Relaxed structures: Ge/ZnS0.25Se0.75 on GaAs(110)

Each layer is strained to the substrate's lattice, and an alloy is one quasirandom cell.

A superlattice of the two layers (Ge64S8Se24Zn32), relaxed in r2SCAN:
128
Lattice="7.9917 0 0 0 11.302 0 0 0 31.6143" pbc="T T T"
Ge 5.992 4.293 0.948
Ge 2 9.943 0.941
Ge 1.998 4.296 0.958
Ge 5.99 9.941 0.967
Ge 0 0.03 1.118
Ge 3.994 0.034 1.133
Ge 0 5.69 1.119
Ge 3.994 5.695 1.11
Ge 3.995 1.599 3.016
Ge 7.989 1.598 3.006
Ge 1.996 3.007 3.029
Ge 5.992 3.013 3.025
Ge 3.997 7.242 3.011
Ge 7.988 7.241 3.014
Ge 1.995 8.647 3.012
Ge 5.993 8.654 3.034
Ge 3.993 0.157 4.999
Ge 7.99 0.158 4.996
Ge 1.996 4.396 5.034
Ge 5.992 4.397 5.032
Ge 3.993 5.807 5.001
Ge 7.991 5.807 5.003
Ge 1.996 10.046 5.017
Ge 5.992 10.048 5.033
Ge 0 1.571 6.997
Ge 3.992 1.571 6.996
Ge 1.996 2.984 7.027
Ge 5.991 2.98 7.022
Ge 0 7.224 6.996
Ge 3.992 7.224 6.997
Ge 1.995 8.639 7.02
Ge 5.992 8.634 7.024
Ge 3.993 0.158 8.989
Ge 7.99 0.16 8.995
Ge 1.995 4.394 9.026
Ge 5.992 4.396 9.015
Ge 3.993 5.807 8.99
Ge 7.991 5.808 8.988
Ge 1.995 10.048 9.024
Ge 5.992 10.051 9.015
Ge 3.998 1.568 10.98
Ge 7.986 1.566 10.994
Ge 1.996 2.975 11.026
Ge 5.992 2.987 11.017
Ge 3.998 7.222 10.98
Ge 7.986 7.221 10.978
Ge 1.996 8.627 11.024
Ge 5.992 8.638 11.011
Ge 0 0.169 12.998
Ge 3.994 0.175 12.978
Ge 1.998 4.425 13.008
Ge 5.991 4.414 13.015
Ge 0.001 5.832 12.978
Ge 3.992 5.837 12.985
Ge 1.999 10.065 13.018
Ge 5.99 10.052 13.014
Ge 5.993 2.835 14.897
Ge 1.996 2.886 14.918
Ge 1.995 8.537 14.946
Ge 5.995 8.482 14.905
Ge 3.978 1.456 15.049
Ge 0.016 1.46 15.067
Ge 0.016 7.101 15.058
Ge 3.979 7.1 15.072
Zn 3.914 5.544 16.899
Zn 0.081 5.555 16.886
Zn 3.914 11.211 16.875
Zn 0.081 11.27 16.944
S 1.988 4.102 16.968
Se 6.003 4.129 17.004
S 1.987 9.797 16.985
Se 6.003 9.826 16.977
Zn 1.943 2.637 18.848
S 0.04 1.244 18.94
Se 3.974 1.252 18.928
Zn 6.07 2.55 18.912
Se 0.032 6.941 18.924
Se 3.959 6.943 18.929
Zn 5.991 8.289 18.9
Zn 1.994 8.412 18.924
Se 1.992 4.08 20.833
Se 6.004 4.082 20.834
Se 6.006 9.775 20.84
Zn 0.076 11.151 20.825
Zn 0.012 5.505 20.881
Zn 3.987 5.494 20.877
S 1.987 9.766 20.854
Zn 3.921 11.102 20.877
Se 0.031 1.256 22.831
Se 3.97 1.258 22.835
Zn 5.999 2.637 22.804
Se 0.035 6.943 22.842
Se 3.968 6.943 22.842
Zn 6.005 8.317 22.808
Zn 1.992 8.43 22.804
Zn 1.998 2.712 22.856
S 1.991 4.08 24.757
Se 6.004 4.087 24.764
Zn 0.073 5.449 24.778
Zn 3.925 5.439 24.783
S 1.989 9.764 24.753
Se 6.007 9.774 24.76
Zn 0.07 11.14 24.824
Zn 3.93 11.091 24.782
Zn 1.942 2.654 26.624
S 0.04 1.251 26.704
Se 3.974 1.263 26.724
Zn 6.071 2.572 26.685
Se 0.032 6.939 26.721
Se 3.961 6.94 26.718
Zn 5.992 8.297 26.69
Zn 1.994 8.418 26.68
Se 1.988 4.066 28.614
Se 6.005 4.069 28.618
S 1.985 9.765 28.597
Se 6.008 9.774 28.625
Zn 0.072 11.138 28.592
Zn 0.006 5.48 28.678
Zn 3.99 5.461 28.661
Zn 3.925 11.081 28.667
Se 0.009 1.306 30.596
Se 3.988 1.305 30.62
Se 0.009 6.997 30.618
Se 3.986 6.993 30.6
Zn 1.993 8.524 30.619
Zn 1.995 2.795 30.712
Zn 5.997 2.783 30.705
Zn 5.996 8.465 30.702
